Relaxed point defects in MgTi5N6 (C2/m)

Each is one defect in a periodic cell, named by the atoms that it adds and removes. Nearby atoms may have rearranged, and its site needn't be the most stable one. Unless it was free, the lattice is the bulk crystal's, which may come from another functional.

Si in place of one N atom (Mg8N47SiTi40), relaxed in r2SCAN:
96
Lattice="10.3795 0 -0.0052 -3.4838 0 9.7859 -3.4478 -8.9748 -4.8903" pbc="T T T"
Mg 1.744 -8.972 -4.892
N -2.565 -7.489 -3.683
N 2.613 -7.474 -3.651
Ti 6.032 -7.586 -2.527
Ti -1.597 -5.961 -2.54
Ti 3.462 -5.952 -2.455
Ti 0.882 -7.516 -2.445
N -0.826 -7.493 -1.244
N 4.283 -7.484 -1.246
N 1.729 -5.992 -1.246
Si 6.937 -5.96 -1.199
N -0.82 -4.467 -1.218
N 4.299 -4.471 -1.219
N 1.73 -2.977 -1.243
N 6.922 -2.948 -1.243
Mg 5.195 -8.959 -0.006
Ti 2.578 -7.499 0.003
Ti 0.007 -5.977 0.01
Mg 2.577 -4.48 -0.001
Ti 0.029 -2.989 -0.006
Ti 5.181 -2.994 0.004
Ti 2.603 -1.487 0.002
Ti 7.777 -1.472 -0.019
Ti -2.525 -7.602 0.076
Ti 5.055 -5.973 0.081
Mg -2.504 -4.332 0.125
N 0.862 -7.475 1.246
N 0.856 -4.486 1.217
N 6.035 -4.468 1.247
N 3.459 -2.984 1.244
N 0.872 -1.504 1.242
N 6.053 -1.504 1.241
N 3.46 -0.002 1.21
N 8.626 -0.025 1.186
N -4.334 -7.489 1.284
N -1.703 -5.991 1.28
N 3.411 -5.991 1.274
N -1.702 -2.943 1.283
Ti 1.727 -8.971 2.449
Ti 1.725 -3.023 2.445
Ti 4.316 -1.464 2.44
Ti 1.738 -0.011 2.44
Ti 6.908 -0.002 2.447
Ti -0.857 -7.51 2.453
Ti 4.314 -7.518 2.458
Ti -3.458 -5.955 2.455
Ti 1.722 -5.952 2.454
Ti -0.856 -4.494 2.469
Ti 4.317 -4.478 2.452
Ti 6.898 -3.012 2.465
Ti -0.865 -1.474 2.457
N -2.602 -7.474 3.647
N 5.181 -5.992 3.644
N 5.18 -2.976 3.647
N 2.588 -1.502 3.642
N 7.772 -1.499 3.649
N -0.006 -8.974 3.678
N 2.582 -7.476 3.651
N -0.011 -5.991 3.652
N -2.597 -4.484 3.675
N 2.589 -4.482 3.678
N -0.009 -2.987 3.65
N 0.004 -0.032 3.671
N 5.19 -0.006 3.673
Ti -4.334 -7.495 4.885
Ti 0.853 -7.479 4.886
Ti -1.732 -5.974 4.895
Ti 3.445 -5.974 4.879
Mg 0.845 -4.485 4.88
Mg 6.05 -4.479 4.873
Ti -1.741 -2.994 4.892
Ti 3.457 -2.995 4.868
Ti 0.849 -1.499 4.885
Ti 6.051 -1.484 4.897
Mg 3.467 -0.015 4.891
N -3.419 -5.99 6.097
N 1.698 -5.988 6.101
N -0.88 -4.482 6.108
N 4.318 -4.471 6.074
N -3.469 -2.983 6.136
N 1.694 -2.948 6.099
N -0.882 -1.498 6.137
N 4.319 -1.507 6.135
N 1.738 -0.038 6.144
N 6.9 0.001 6.106
Ti 2.513 -4.387 7.241
Ti -2.604 -4.475 7.338
Ti -0.041 -3.017 7.34
Ti 5.18 -3.016 7.329
Ti -2.614 -1.462 7.331
Ti 2.586 -1.469 7.349
Ti -0.025 -0.011 7.349
N 0.84 -1.506 8.544
N 6.033 -1.506 8.536
N -1.743 -0.006 8.567
Mg -3.476 -0.011 9.774
